Relaxed point defects in Tl3VO4 (P63)

Each is one defect in a periodic cell, named by the atoms that it adds and removes. Nearby atoms may have rearranged, and its site needn't be the most stable one. Unless it was free, the lattice is the bulk crystal's, which may come from another functional.

O in place of one V atom (O25Tl18V5, charge -4, atomic moments summing to 0.9 μB), loosely relaxed in r2SCAN+rVV10:
48
Lattice="8.2085 0 -5.3081 -4.1043 7.1088 -5.3081 4.1043 7.1088 5.3081" pbc="T T T"
Tl 5.707 9.539 -8.429
Tl 1.707 7.727 -8.263
Tl 4.736 4.732 -8.246
O 5.184 3.536 -5.982
O 0.677 7.931 -5.982
O 6.498 9.825 -5.951
Tl 6.358 12.421 -5.872
Tl 7.463 2.349 -5.825
Tl 2.217 5.236 -5.687
Tl -1.484 6.412 -5.65
Tl 6.587 6.391 -5.383
Tl 3.572 9.653 -5.427
O 4.221 11.882 -5.047
O 4.073 2.391 -3.657
O 0.168 9.476 -3.708
O 8.115 9.622 -3.702
O 6.789 3.521 -3.497
O -0.288 6.267 -3.358
O 1.595 4.203 -3.335
O 7.271 6.745 -3.103
Tl 9.471 7.352 -3.083
O 3.181 10.516 -3.067
V 4.207 11.955 -3.051
Tl 1.817 1.644 -2.973
Tl 0.662 11.905 -2.977
O 5.942 11.904 -3.003
Tl 4.644 4.784 -2.909
Tl 5.88 8.716 -2.912
V 0.06 4.698 -2.771
Tl 1.698 7.767 -2.836
O 7.628 3.837 -2.509
O 4.141 11.881 -1.051
O 0.052 4.681 -1.002
O 2.595 2.621 -0.655
O 5.216 3.625 -0.702
O 6.627 9.67 -0.677
O 0.969 10.748 -0.704
Tl 6.712 6.246 -0.623
O 0.422 7.966 -0.621
O 8.816 7.885 -0.537
Tl 3.416 9.721 -0.479
Tl 2.393 5.265 -0.152
V 4.213 2.353 -0.132
V 8.218 9.427 -0.096
V -0.097 9.537 -0.125
O 2.981 10.705 1.999
O 2.251 4.622 2.091
O 7.664 6.451 2.256

O in place of one Tl atom (O25Tl17V6, charge +1), loosely relaxed in r2SCAN+rVV10:
48
Lattice="8.2085 0 -5.3081 -4.1043 7.1088 -5.3081 4.1043 7.1088 5.3081" pbc="T T T"
Tl 4.71 4.603 -8.186
Tl 1.742 7.819 -7.888
O 5.246 9.041 -6.314
O 5.248 3.56 -5.899
O 0.221 7.875 -5.928
Tl 3.407 9.985 -5.804
Tl 2.27 5.131 -5.553
Tl 6.426 6.32 -5.621
O 6.2 9.873 -5.612
Tl -1.795 6.383 -5.459
Tl 7.822 2.427 -5.364
V 7.99 9.448 -5.439
Tl 6.341 12.826 -5.347
O 8.235 9.399 -3.729
O 0.051 9.598 -3.745
O 3.288 10.588 -3.658
O 4.275 2.271 -3.6
O 4.135 13.338 -3.526
O 1.549 4.239 -3.353
O -0.481 6.179 -3.368
O 7.305 3.656 -3.31
O 7.753 6.418 -3.317
Tl 4.895 4.632 -2.985
Tl 1.52 7.751 -3.019
O 5.933 11.349 -3.003
Tl 1.895 1.796 -2.904
Tl 10.035 7.892 -2.907
V -0.032 4.628 -2.8
V 8.378 4.919 -2.823
Tl 5.932 8.723 -2.781
V 4.294 11.763 -2.847
O 3.927 11.795 -1.144
O 0.002 4.673 -1.046
O 8.327 4.903 -1.033
O 2.654 3.006 -0.764
O 5.475 3.348 -0.807
O 0.229 7.978 -0.803
O 8.861 7.883 -0.668
O 0.774 10.686 -0.729
O 6.712 9.681 -0.522
Tl 2.275 5.499 -0.411
Tl 3.278 9.56 -0.33
V 4.104 2.389 -0.138
Tl 6.66 6.531 -0.139
V 8.343 9.407 -0.052
O 1.774 4.761 1.942
O 2.943 10.567 1.955
Tl 4.498 4.751 2.396

O in place of one Tl atom (O25Tl17V6, charge -1), loosely relaxed in r2SCAN+rVV10:
48
Lattice="8.2085 0 -5.3081 -4.1043 7.1088 -5.3081 4.1043 7.1088 5.3081" pbc="T T T"
Tl 1.687 7.775 -8.116
O 6.662 9.377 -6.642
O 5.277 3.502 -6.001
O 0.405 7.911 -5.991
Tl 2.289 5.24 -5.6
Tl 6.543 6.405 -5.64
Tl 3.489 9.579 -5.605
Tl -1.698 6.512 -5.491
Tl 6.361 12.606 -5.464
Tl 7.763 2.414 -5.436
O 6.277 10.037 -5.378
O 0.015 9.526 -3.755
O 4.192 2.36 -3.663
O 8.175 9.417 -3.672
O 7.204 3.623 -3.393
O 1.557 4.322 -3.385
O 3.017 10.703 -3.37
O -0.524 6.216 -3.323
O 7.595 6.384 -3.214
O 5.71 11.562 -3.181
Tl 1.858 1.771 -2.955
Tl 1.513 7.764 -2.981
Tl 4.859 4.663 -2.946
Tl 9.876 7.802 -2.941
Tl 5.923 8.802 -2.856
Tl 0.544 11.73 -2.927
Tl 8.833 11.656 -2.946
V -0.021 4.659 -2.811
V 8.253 4.856 -2.789
V 4.09 11.878 -2.735
O 0.011 4.676 -1.056
O 8.263 4.768 -1.021
O 4.006 11.85 -0.977
O 2.489 2.784 -0.744
O 5.202 3.55 -0.749
O 0.982 10.587 -0.684
O 0.533 7.845 -0.564
O 8.726 7.871 -0.644
O 6.684 9.801 -0.631
Tl 2.35 5.35 -0.392
Tl 3.349 9.535 -0.311
V 4.067 2.39 -0.166
Tl 6.588 6.405 -0.219
V -0.111 9.384 -0.16
V 8.284 9.441 -0.111
O 1.626 4.754 1.907
O 2.978 10.574 1.946
O 7.768 6.34 2.018

O in place of one Tl atom (O25Tl17V6, charge -3), relaxed in r2SCAN+rVV10:
48
Lattice="8.2085 0 -5.3081 -4.1043 7.1088 -5.3081 4.1043 7.1088 5.3081" pbc="T T T"
Tl 4.675 4.993 -8.286
Tl 1.957 7.697 -8.232
O 3.984 6.943 -6.827
O 5.138 3.658 -6.058
O 0.656 8.035 -6.032
O 6.598 9.779 -5.932
Tl 6.284 6.751 -5.773
Tl 3.744 9.302 -5.7
Tl 6.469 12.401 -5.576
Tl 7.568 2.516 -5.488
Tl 2.513 5.484 -5.464
Tl -1.539 6.609 -5.488
O 4.126 2.489 -3.731
O 8.214 9.456 -3.711
O 0.17 9.568 -3.742
O 7.206 3.581 -3.288
O -0.476 6.27 -3.264
O -0.934 3.443 -3.231
O 5.765 11.581 -3.244
O 7.615 6.375 -3.052
O 3.099 10.602 -3.086
O 1.666 4.428 -2.993
Tl 4.918 4.724 -3.031
Tl 1.653 7.799 -3.002
Tl 5.933 8.946 -2.974
Tl 1.866 1.872 -2.923
Tl 9.866 7.806 -2.947
Tl 0.741 11.791 -2.946
V 8.276 4.835 -2.717
V 4.15 11.885 -2.678
V 0.023 4.728 -2.641
O 8.325 4.748 -0.963
O -0.084 4.778 -0.897
O 4.149 11.968 -0.928
O 2.55 2.71 -0.658
O 5.151 3.752 -0.745
O 0.677 8.046 -0.735
O 6.609 9.658 -0.705
O 1.037 10.823 -0.652
O 8.84 7.961 -0.639
Tl 2.341 5.329 -0.349
Tl 6.644 6.473 -0.295
Tl 3.409 9.657 -0.296
V 4.186 2.459 -0.165
V 0.012 9.519 -0.153
V 8.232 9.507 -0.166
O 1.656 4.748 1.99
O 7.655 6.257 2.029

O in place of one Tl atom (O25Tl17V6, charge -2, atomic moments summing to 0.8 μB), loosely relaxed in r2SCAN+rVV10:
48
Lattice="8.2085 0 -5.3081 -4.1043 7.1088 -5.3081 4.1043 7.1088 5.3081" pbc="T T T"
Tl 1.762 7.721 -8.312
Tl 4.66 4.869 -8.161
O 4.167 6.845 -7.072
O 5.138 3.677 -6.013
O 0.647 7.936 -5.992
Tl 3.786 9.337 -5.855
O 6.57 9.812 -5.827
Tl 6.485 6.689 -5.685
Tl 6.473 12.423 -5.555
Tl 7.563 2.493 -5.5
Tl 2.332 5.501 -5.433
Tl -1.598 6.604 -5.414
O 0.186 9.564 -3.754
O 4.094 2.468 -3.714
O 8.247 9.592 -3.629
O -1.12 3.594 -3.257
O 7.243 3.582 -3.334
O 1.576 4.353 -3.159
O -0.433 6.336 -3.215
O 3.15 10.586 -3.178
O 5.79 11.604 -3.195
O 7.657 6.371 -3.071
Tl 4.925 4.698 -2.999
Tl 0.736 11.794 -2.976
Tl 1.847 1.823 -2.903
Tl 9.86 7.815 -2.938
Tl 1.676 7.864 -2.895
Tl 5.91 8.982 -2.947
V -0.011 4.757 -2.67
V 8.307 4.824 -2.741
V 4.153 11.877 -2.695
O 8.335 4.698 -0.982
O -0.026 4.753 -0.92
O 4.089 11.958 -0.939
O 5.297 3.606 -0.778
O 2.633 2.723 -0.725
O 8.751 7.992 -0.653
O 6.574 9.785 -0.671
O 1.012 10.847 -0.666
O 0.615 8.068 -0.613
Tl 2.387 5.271 -0.363
Tl 6.639 6.439 -0.309
V 4.241 2.4 -0.176
V 8.186 9.541 -0.153
Tl 3.417 9.682 -0.226
V -0.002 9.58 -0.084
O 1.69 4.743 1.977
O 7.694 6.26 1.987

V in place of one O atom (O23Tl18V7, charge +1, atomic moments summing to 3.1 μB), loosely relaxed in r2SCAN+rVV10:
48
Lattice="8.2085 0 -5.3081 -4.1043 7.1088 -5.3081 4.1043 7.1088 5.3081" pbc="T T T"
Tl 1.914 7.43 -8.595
Tl 4.836 4.641 -8.316
Tl 5.963 8.569 -8.133
O 1.016 8.626 -6.291
O 5.42 3.665 -6.136
O 6.608 9.729 -5.937
Tl 6.291 12.211 -5.85
Tl 2.229 5.383 -5.662
Tl -1.77 6.227 -5.603
Tl 6.577 6.245 -5.357
V 4.367 2.607 -5.317
Tl 7.848 2.577 -5.331
Tl 3.915 9.051 -5.238
O -0.085 9.474 -3.709
O 8.316 9.454 -3.667
O 4.571 2.798 -3.577
O 9.407 3.903 -3.54
O -0.276 6.31 -3.522
O 5.65 11.369 -3.474
O 2.931 10.646 -3.442
O 1.786 4.417 -3.285
O 3.686 13.368 -3.328
Tl 1.891 1.846 -3.116
O 7.907 6.345 -3.086
Tl 0.671 11.738 -2.981
V 0.154 4.789 -2.85
Tl 4.224 5.591 -2.915
Tl 1.627 7.928 -2.888
V 4.1 11.762 -2.863
V 8.141 4.7 -2.693
Tl 6.146 8.908 -2.656
Tl 10.041 7.949 -2.618
V 5.669 3.198 -1.982
O 7.278 3.948 -1.284
O 0.077 4.83 -1.103
O 4.138 11.706 -1.103
O 4.335 4.047 -0.785
O 1.11 10.543 -0.75
O 0.448 7.826 -0.657
O 2.303 1.981 -0.619
O 6.846 10.026 -0.496
O 8.829 8.079 -0.43
Tl 3.446 9.486 -0.274
Tl 6.678 6.517 -0.245
V 3.872 2.45 -0.15
V 0.012 9.388 -0.114
Tl 2.113 5.651 0.076
O 3.176 10.7 1.88

V in place of one O atom (O23Tl18V7, charge +3), loosely relaxed in r2SCAN+rVV10:
48
Lattice="8.2085 0 -5.3081 -4.1043 7.1088 -5.3081 4.1043 7.1088 5.3081" pbc="T T T"
Tl 1.864 7.392 -8.305
Tl 5.876 8.567 -8.14
O 5.455 3.367 -6.41
O 0.447 7.917 -5.895
O 6.452 9.749 -5.884
Tl -1.642 6.375 -5.691
Tl 6.537 12.352 -5.655
Tl 7.906 2.328 -5.604
Tl 6.463 6.258 -5.626
Tl 2.323 5.374 -5.508
V 8.082 9.344 -5.457
V 4.425 2.495 -5.419
Tl 3.86 9.419 -5.373
O 4.781 2.96 -3.666
O 8.217 9.383 -3.711
O -0.165 9.538 -3.718
O 8.87 3.767 -3.625
O -0.511 6.219 -3.404
O 3.116 10.677 -3.413
O 7.505 6.307 -3.27
O 5.822 11.634 -3.305
Tl 1.794 1.974 -3.183
O 1.745 4.521 -3.23
Tl 8.99 11.722 -3.162
O 3.691 13.445 -3.175
Tl 1.52 7.786 -2.925
Tl 0.773 11.75 -2.916
V 0.072 4.713 -2.836
Tl 9.865 7.82 -2.8
V 4.199 11.844 -2.767
Tl 4.575 5.978 -2.737
Tl 6.027 9.089 -2.717
V 7.92 4.783 -2.64
V 5.803 3.279 -2.291
O -0.053 4.679 -1.08
O 8.213 4.735 -0.95
O 4.182 11.722 -1.027
O 5.065 3.669 -0.758
O 2.398 2.542 -0.716
O 0.267 7.784 -0.731
O 0.985 10.51 -0.75
O 6.904 9.932 -0.487
Tl 3.333 9.457 -0.386
O 8.832 7.939 -0.312
V 3.962 2.315 -0.128
Tl 6.68 6.584 -0.051
Tl 2.055 5.236 -0.035
O 3.264 10.506 1.86

V in place of one O atom (O23Tl18V7, charge -1, atomic moments summing to 1.8 μB), loosely relaxed in r2SCAN+rVV10:
48
Lattice="8.2085 0 -5.3081 -4.1043 7.1088 -5.3081 4.1043 7.1088 5.3081" pbc="T T T"
Tl 5.947 8.755 -8.197
Tl 1.991 7.519 -7.979
O 5.178 3.352 -6.343
O 6.592 9.949 -6.068
O 0.64 7.76 -5.706
Tl 6.485 6.334 -5.643
Tl -1.58 6.429 -5.56
Tl 6.369 12.576 -5.636
Tl 2.474 5.244 -5.393
V 0.118 9.36 -5.398
Tl 3.775 9.547 -5.43
Tl 7.582 2.488 -5.112
O 8.13 9.486 -3.751
O 4.389 2.465 -3.725
O 0.017 9.601 -3.669
O 9.247 3.893 -3.644
O 7.711 6.314 -3.437
O 3.01 10.904 -3.355
O 5.751 11.634 -3.37
O -0.467 6.246 -3.291
O 1.625 4.373 -3.232
Tl 8.878 11.774 -3.059
O 3.721 13.579 -3.102
Tl 1.842 1.803 -2.974
Tl 1.647 7.734 -2.872
Tl 9.756 7.792 -2.918
V -0.007 4.673 -2.791
V 7.948 4.728 -2.779
Tl 4.87 5.94 -2.838
Tl 5.86 9.054 -2.823
Tl 0.672 11.832 -2.836
V 5.726 3.356 -2.702
V 4.19 11.976 -2.716
O -0.094 4.622 -1.041
O 8.236 4.737 -1.033
O 4.23 11.806 -0.974
O 5.379 3.344 -0.834
O 2.664 2.517 -0.742
O 8.567 7.787 -0.66
O 0.309 7.897 -0.738
O 1.129 10.601 -0.72
O 6.618 9.77 -0.495
Tl 3.442 9.516 -0.329
Tl 2.191 5.05 -0.155
V 8.267 9.41 -0.171
V -0.066 9.477 -0.195
Tl 6.545 6.324 -0.095
O 3.033 10.627 1.83

V in place of one O atom (O23Tl18V7, charge -3, atomic moments summing to 1.9 μB), loosely relaxed in r2SCAN+rVV10:
48
Lattice="8.2085 0 -5.3081 -4.1043 7.1088 -5.3081 4.1043 7.1088 5.3081" pbc="T T T"
Tl 5.871 8.761 -8.231
Tl 2.183 7.503 -7.88
O 5.18 3.231 -6.412
O 6.629 9.915 -6.16
O 0.664 7.781 -5.713
Tl -1.532 6.448 -5.563
Tl 6.496 6.356 -5.643
Tl 2.553 5.185 -5.476
Tl 3.854 9.555 -5.492
Tl 6.294 12.692 -5.535
V 0.112 9.378 -5.355
Tl 7.543 2.524 -5.038
O 8.095 9.513 -3.767
O 4.5 2.45 -3.705
O 9.245 3.976 -3.668
O -0.018 9.611 -3.626
O 5.58 11.478 -3.475
O 7.663 6.393 -3.416
O 1.655 4.406 -3.271
O -0.398 6.321 -3.297
O 2.869 10.877 -3.259
O 3.638 13.538 -3.096
Tl 1.907 1.817 -2.978
Tl 4.83 5.794 -3.026
Tl 8.89 11.753 -3.027
Tl 1.73 7.788 -2.906
Tl 9.696 7.773 -2.901
V 0.034 4.734 -2.817
V 7.909 4.758 -2.804
Tl 5.849 8.964 -2.779
Tl 0.58 11.854 -2.79
V 4.102 11.941 -2.715
V 5.785 3.333 -2.617
O -0.047 4.672 -1.076
O 8.224 4.785 -1.052
O 4.234 11.789 -0.964
O 5.394 3.351 -0.785
O 2.67 2.564 -0.745
O 0.424 7.921 -0.71
O 1.141 10.64 -0.693
O 8.518 7.683 -0.623
O 6.621 9.741 -0.443
Tl 3.438 9.539 -0.297
Tl 2.236 5.065 -0.171
Tl 6.426 6.26 -0.152
V -0.049 9.487 -0.21
V 8.291 9.332 -0.14
O 3.028 10.726 1.797

V in place of one O atom (O23Tl18V7, charge +2, atomic moments summing to 2.6 μB), loosely relaxed in r2SCAN+rVV10:
48
Lattice="8.2085 0 -5.3081 -4.1043 7.1088 -5.3081 4.1043 7.1088 5.3081" pbc="T T T"
Tl 1.87 7.409 -8.664
Tl 5.948 8.484 -8.069
O 1.027 8.707 -6.273
O 5.44 3.69 -6.151
O 6.549 9.679 -5.87
Tl 6.318 12.135 -5.863
Tl 2.23 5.365 -5.69
Tl -1.787 6.205 -5.622
Tl 7.959 2.543 -5.45
V 4.413 2.631 -5.302
Tl 6.521 6.063 -5.2
Tl 3.893 8.947 -5.166
O 9.353 3.933 -3.716
O 8.342 9.432 -3.654
O -0.151 9.497 -3.709
O 4.62 2.853 -3.563
O -0.919 3.634 -3.473
O -0.294 6.361 -3.54
O 2.942 10.701 -3.522
O 5.68 11.416 -3.458
O 1.793 4.474 -3.294
O 3.729 13.411 -3.312
Tl 1.887 1.875 -3.189
Tl 0.694 11.77 -3.004
Tl 8.942 11.752 -3.03
V 0.145 4.835 -2.877
Tl 1.57 7.967 -2.866
V 4.111 11.785 -2.88
Tl 4.061 5.664 -2.814
V 8.186 4.686 -2.711
O 8.083 6.385 -2.722
Tl 6.148 8.958 -2.671
Tl 10.108 7.984 -2.593
V 5.625 3.247 -1.941
O 7.351 3.696 -1.444
O 0.057 4.848 -1.137
O 4.126 11.688 -1.126
O 4.273 4.045 -0.767
O 1.045 10.488 -0.792
O 0.383 7.782 -0.653
O 2.309 1.916 -0.649
O 6.879 10 -0.469
O 8.918 8.097 -0.35
Tl 6.756 6.596 -0.295
Tl 3.417 9.476 -0.29
V 3.832 2.441 -0.13
V -0.026 9.342 -0.097
Tl 2.073 5.74 0.049

V in place of one O atom (O23Tl18V7, charge -2, atomic moments summing to 1.1 μB), loosely relaxed in r2SCAN+rVV10:
48
Lattice="8.2085 0 -5.3081 -4.1043 7.1088 -5.3081 4.1043 7.1088 5.3081" pbc="T T T"
Tl 5.946 8.744 -8.221
Tl 2.122 7.512 -7.887
O 5.185 3.242 -6.435
O 6.598 9.93 -6.125
O 0.672 7.752 -5.655
Tl 6.448 6.266 -5.61
Tl -1.531 6.428 -5.552
Tl 6.333 12.629 -5.615
Tl 3.823 9.587 -5.511
Tl 2.548 5.236 -5.428
V 0.133 9.361 -5.373
Tl 7.567 2.454 -5.042
O 8.089 9.492 -3.772
O 4.382 2.538 -3.729
O 9.188 3.934 -3.692
O 0.022 9.635 -3.651
O 7.667 6.384 -3.383
O 5.677 11.574 -3.445
O 1.618 4.397 -3.268
O -0.432 6.316 -3.277
O 2.956 10.912 -3.274
Tl 8.851 11.767 -3.065
O 3.702 13.583 -3.076
Tl 1.839 1.813 -2.96
Tl 4.857 5.891 -2.872
Tl 1.688 7.775 -2.866
Tl 9.714 7.774 -2.919
V -0.007 4.724 -2.812
V 7.889 4.743 -2.797
Tl 5.839 9.014 -2.845
Tl 0.656 11.843 -2.797
V 5.726 3.349 -2.678
V 4.173 11.98 -2.707
O -0.086 4.628 -1.072
O 8.228 4.767 -1.049
O 4.282 11.808 -0.964
O 5.415 3.298 -0.847
O 2.683 2.511 -0.741
O 0.33 7.888 -0.717
O 1.132 10.597 -0.708
O 8.603 7.721 -0.579
O 6.643 9.695 -0.519
Tl 3.441 9.545 -0.303
Tl 2.187 5.049 -0.159
V 8.291 9.366 -0.174
V -0.073 9.468 -0.208
Tl 6.523 6.307 -0.102
O 2.997 10.728 1.778

Tl in place of one O atom (O23Tl19V6, charge +1), loosely relaxed in r2SCAN+rVV10:
48
Lattice="8.2085 0 -5.3081 -4.1043 7.1088 -5.3081 4.1043 7.1088 5.3081" pbc="T T T"
Tl 4.687 4.627 -8.17
Tl 1.859 7.752 -8.09
O 5.179 3.484 -5.956
O 0.607 7.876 -5.928
O 6.392 9.695 -5.818
Tl 7.541 2.351 -5.501
Tl 6.57 6.418 -5.537
Tl -1.583 6.48 -5.509
Tl 3.605 9.515 -5.548
Tl 6.511 12.479 -5.544
Tl 2.396 5.194 -5.443
V 0.105 9.42 -5.39
V 8.04 9.486 -5.424
O 8.206 9.442 -3.673
O 4.249 2.262 -3.625
O 0.143 9.455 -3.638
O 3.986 13.386 -3.491
O 8.007 6.246 -3.429
O -0.381 6.232 -3.316
O 3.127 10.716 -3.345
O 5.871 11.349 -3.263
O 7.292 3.478 -3.184
O 1.609 4.243 -3.219
Tl 9.993 7.889 -2.971
Tl 0.762 11.746 -2.992
Tl 4.915 4.572 -2.929
V 8.438 4.704 -2.855
Tl 1.717 7.686 -2.88
Tl -2.192 8.788 -2.915
Tl 1.982 1.77 -2.798
V 0 4.654 -2.764
Tl 5.965 8.807 -2.829
V 4.298 11.854 -2.801
O -0.075 4.634 -1.01
O 4.201 11.955 -1.05
O 0.387 8.006 -0.773
O 5.248 3.532 -0.668
O 8.813 7.851 -0.719
O 0.755 10.837 -0.695
O 2.578 2.61 -0.592
Tl 7.242 5.93 -0.533
O 6.622 9.641 -0.534
Tl 3.109 9.851 -0.436
Tl 2.24 5.082 -0.331
V 8.254 9.351 -0.076
Tl 4.685 7.217 0.256
O 2.97 10.635 1.93
O 1.845 4.274 2.114

Tl in place of one O atom (O23Tl19V6, charge +3), loosely relaxed in r2SCAN+rVV10:
48
Lattice="8.2085 0 -5.3081 -4.1043 7.1088 -5.3081 4.1043 7.1088 5.3081" pbc="T T T"
Tl 4.784 4.584 -8.173
Tl 1.743 7.726 -8.219
O 5.154 3.426 -6.004
O 0.695 8.015 -5.921
O 6.552 9.764 -5.863
Tl 6.475 6.421 -5.711
Tl 7.509 2.371 -5.608
Tl 2.376 5.22 -5.518
Tl -1.548 6.564 -5.501
Tl 3.451 9.201 -5.494
Tl 6.932 12.305 -5.524
O 4.151 2.285 -3.656
O 8.259 9.375 -3.682
O 0.051 9.514 -3.627
O 7.747 6.244 -3.503
O 7.105 3.507 -3.286
O -0.445 6.253 -3.27
O 3.172 10.515 -3.279
O 5.814 11.41 -3.264
O 1.624 4.339 -3.241
O 9.769 4.383 -3.07
Tl 5.978 8.827 -2.992
Tl 0.84 11.767 -2.985
V 8.142 4.756 -2.85
Tl 1.665 7.694 -2.92
Tl 9.982 7.791 -2.907
Tl -2.258 8.869 -2.927
Tl 4.662 4.602 -2.821
V 4.223 11.75 -2.758
Tl 1.894 1.853 -2.741
V 0.025 4.694 -2.735
O -0.011 4.67 -0.974
O 4.126 11.873 -1.018
O 2.707 2.838 -0.713
O 8.665 7.795 -0.683
O 0.457 7.897 -0.74
O 6.552 9.65 -0.571
O 1.007 10.72 -0.633
O 5.41 3.649 -0.498
Tl 7.772 5.662 -0.342
Tl 3.206 9.761 -0.255
Tl 2.216 5.31 -0.198
V 4.26 2.445 -0.067
Tl 5.119 7.425 -0.107
V -0.033 9.407 -0.124
V 8.179 9.355 -0.096
O 7.809 6.15 1.79
O 3.018 10.615 2.003

Tl in place of one O atom (O23Tl19V6, charge -1), loosely relaxed in r2SCAN+rVV10:
48
Lattice="8.2085 0 -5.3081 -4.1043 7.1088 -5.3081 4.1043 7.1088 5.3081" pbc="T T T"
Tl 5.872 8.733 -8.241
Tl 4.765 4.534 -8.117
Tl 1.719 7.753 -8.062
O 6.448 9.825 -5.981
O 5.163 3.468 -5.903
O 0.588 7.983 -5.886
Tl 7.554 2.584 -5.653
Tl 2.339 5.244 -5.568
Tl 6.531 6.529 -5.554
Tl -1.483 6.597 -5.625
Tl 3.443 9.657 -5.609
V 8.029 9.558 -5.38
Tl 7.656 13.58 -5.085
O 4.081 2.17 -3.663
O -0.094 9.567 -3.67
O 8.015 9.453 -3.624
O -0.477 6.342 -3.357
O -1.153 3.574 -3.254
O 1.585 4.386 -3.327
O 7.668 6.14 -3.324
O 7.011 3.252 -3.163
V 8.201 4.513 -3.156
O 5.556 11.355 -3.103
Tl 1.724 1.729 -2.982
Tl 4.796 4.539 -2.996
Tl 9.71 7.64 -3.014
O 2.796 10.632 -3.043
O 3.518 13.368 -3.022
Tl 1.667 7.933 -2.921
V -0.005 4.789 -2.819
Tl 0.462 11.833 -2.789
Tl 5.773 8.827 -2.74
V 3.993 11.773 -2.565
O 0.009 4.867 -1.075
O 2.589 2.72 -0.822
O 8.563 7.847 -0.786
O 4.067 11.773 -0.803
O 5.224 3.623 -0.657
O 0.387 8.048 -0.669
Tl 9.35 5.034 -0.625
O 6.556 9.8 -0.566
Tl 2.395 5.316 -0.472
O 0.888 10.834 -0.519
Tl 3.267 9.524 -0.152
V 4.114 2.429 -0.115
Tl 6.506 6.138 -0.07
V 8.149 9.356 -0.104
O 1.468 4.079 1.431

Tl in place of one O atom (O23Tl19V6, charge +2, atomic moments summing to 0.7 μB), loosely relaxed in r2SCAN+rVV10:
48
Lattice="8.2085 0 -5.3081 -4.1043 7.1088 -5.3081 4.1043 7.1088 5.3081" pbc="T T T"
Tl 4.712 4.622 -8.151
Tl 1.824 7.718 -8.132
O 5.147 3.489 -5.938
O 0.643 7.915 -5.915
O 6.42 9.785 -5.824
Tl 6.541 6.411 -5.57
Tl 7.535 2.352 -5.519
Tl 2.368 5.175 -5.461
Tl -1.591 6.516 -5.501
Tl 3.51 9.365 -5.504
Tl 6.653 12.376 -5.504
V 0.119 9.459 -5.39
V 8.063 9.487 -5.432
O 8.215 9.414 -3.685
O 4.22 2.245 -3.623
O 0.121 9.477 -3.64
O 7.998 6.237 -3.483
O 3.909 13.361 -3.467
O -0.41 6.232 -3.294
O 3.132 10.665 -3.349
O 7.28 3.477 -3.19
O 1.605 4.266 -3.214
O 5.851 11.367 -3.222
Tl 10.011 7.864 -2.97
Tl 0.761 11.774 -3.011
Tl 4.891 4.564 -2.92
V 8.421 4.707 -2.897
Tl 1.683 7.685 -2.906
Tl -2.194 8.785 -2.905
Tl 5.965 8.828 -2.879
Tl 1.947 1.797 -2.765
V 4.258 11.824 -2.779
V -0.002 4.66 -2.747
O -0.062 4.641 -0.992
O 4.132 11.913 -1.029
O 0.362 8.006 -0.8
O 8.807 7.849 -0.718
O 0.826 10.833 -0.659
O 2.61 2.673 -0.63
O 5.304 3.561 -0.625
Tl 7.397 5.88 -0.46
O 6.588 9.584 -0.527
Tl 3.073 9.849 -0.376
Tl 2.263 5.163 -0.346
V 8.233 9.345 -0.071
Tl 4.844 7.366 0.091
O 2.97 10.625 1.959
O 1.819 4.278 2.077

Tl in place of one O atom (O23Tl19V6, charge -2, atomic moments summing to 0.5 μB), loosely relaxed in r2SCAN+rVV10:
48
Lattice="8.2085 0 -5.3081 -4.1043 7.1088 -5.3081 4.1043 7.1088 5.3081" pbc="T T T"
Tl 5.837 8.723 -8.268
Tl 4.664 4.677 -8.205
Tl 1.736 7.634 -8.232
O 6.453 9.802 -5.995
O 5.061 3.557 -5.859
O 0.695 7.996 -5.936
Tl 7.43 2.641 -5.623
Tl 2.344 5.251 -5.564
Tl -1.4 6.617 -5.61
Tl 3.423 9.62 -5.643
Tl 7.779 13.681 -5.582
Tl 6.534 6.524 -5.521
V 8.035 9.553 -5.381
O 4.059 2.152 -3.656
O -0.103 9.487 -3.693
O 8.025 9.501 -3.628
O 1.576 4.441 -3.324
O -0.487 6.384 -3.286
O -1.169 3.621 -3.248
O 7.632 6.138 -3.236
O 7.004 3.23 -3.065
V 8.187 4.508 -3.112
O 5.576 11.328 -3.061
Tl 4.774 4.506 -2.959
Tl 9.725 7.615 -2.989
O 2.838 10.548 -3.034
O 3.494 13.31 -3.017
Tl 1.683 1.707 -2.936
Tl 1.689 7.925 -2.869
Tl 0.49 11.794 -2.863
V -0.01 4.821 -2.795
Tl 5.802 8.807 -2.734
V 3.995 11.722 -2.556
O 0.018 4.878 -1.051
O 2.63 2.729 -0.858
O 8.556 7.897 -0.811
O 4.058 11.74 -0.795
O 5.239 3.678 -0.57
O 0.388 8.017 -0.619
O 0.911 10.789 -0.585
Tl 9.406 5.046 -0.522
O 6.483 9.776 -0.53
Tl 2.394 5.303 -0.43
V 4.153 2.41 -0.137
Tl 6.515 6.168 -0.098
V 8.101 9.384 -0.095
Tl 3.284 9.512 -0.105
O 1.476 4.1 1.484
